Relaxed structures: P-3m1 Ag2BaS2(0001) on P-3m1 BaMg2P2(0001)

1 cell of Ag2BaS2(0001) on 1 of BaMg2P2(0001), with [1-210] along [11-20]; the film is strained by −0.1% and −0.1% in the plane and +0.1% along its normal. The learned potential PET-MAD placed the film on the substrate, for up to three pairs of terminations. DFT then relaxed up to 6 Å on each side of the interface, with the rest of the substrate held and the rest of the film rigid, and the same atoms of each slab alone.

The interface (8 Ag, 7 Ba, 6 Mg, 6 P and 8 S atoms), relaxed in r2SCAN+rVV10:
35
Lattice="4.35 0 0 -2.175 3.7672 0 0 0 64" pbc="T T F"
Mg 2.169 1.257 7.359
P -0.004 2.511 7.911
Ba 0.001 0.003 10.092
P 2.175 1.256 12.178
Mg 0 2.511 12.936
Mg 2.175 1.256 14.794
P 0 2.511 15.553
Ba 0 0 17.654
P 2.175 1.256 19.756
Mg 0 2.511 20.515
Mg 2.175 1.256 22.372
P 0 2.511 23.131
Ba 0.005 0 25.228
P 2.182 1.258 27.302
Mg 0.009 2.514 28.107
Ag 2.19 1.268 29.826
S 0.018 2.517 30.738
Ba 0.02 0.004 32.589
S 2.196 1.261 34.437
Ag 0.024 2.517 35.301
Ag 2.199 1.261 37.084
S 0.024 2.517 37.953
Ba 0.024 0.005 39.799
S 2.199 1.261 41.645
Ag 0.024 2.517 42.515
Ag 2.199 1.261 44.297
S 0.024 2.517 45.167
Ba 0.024 0.005 47.013
S 2.199 1.261 48.859
Ag 0.024 2.517 49.728
Ag 2.199 1.261 51.511
S 0.026 2.519 52.394
Ba 0.025 0.008 54.238
S 2.2 1.262 56.168
Ag 0.026 2.518 56.642

The strained slab of P-3m1 Ag2BaS2(0001) alone (8 Ag, 4 Ba and 8 S atoms), relaxed in r2SCAN+rVV10:
20
Lattice="4.35 0 0 -2.175 3.7672 0 0 0 40.32" pbc="T T F"
Ag 2.207 1.262 6.924
S 0.031 2.518 7.398
Ba 0.031 0.007 9.328
S 2.207 1.261 11.173
Ag 0.03 2.519 12.055
Ag 2.205 1.263 13.838
S 0.03 2.519 14.707
Ba 0.03 0.007 16.553
S 2.205 1.263 18.399
Ag 0.03 2.519 19.269
Ag 2.205 1.263 21.052
S 0.03 2.519 21.921
Ba 0.03 0.007 23.767
S 2.205 1.263 25.613
Ag 0.03 2.519 26.482
Ag 2.205 1.263 28.265
S 0.032 2.52 29.148
Ba 0.03 0.009 30.992
S 2.206 1.264 32.922
Ag 0.031 2.519 33.396
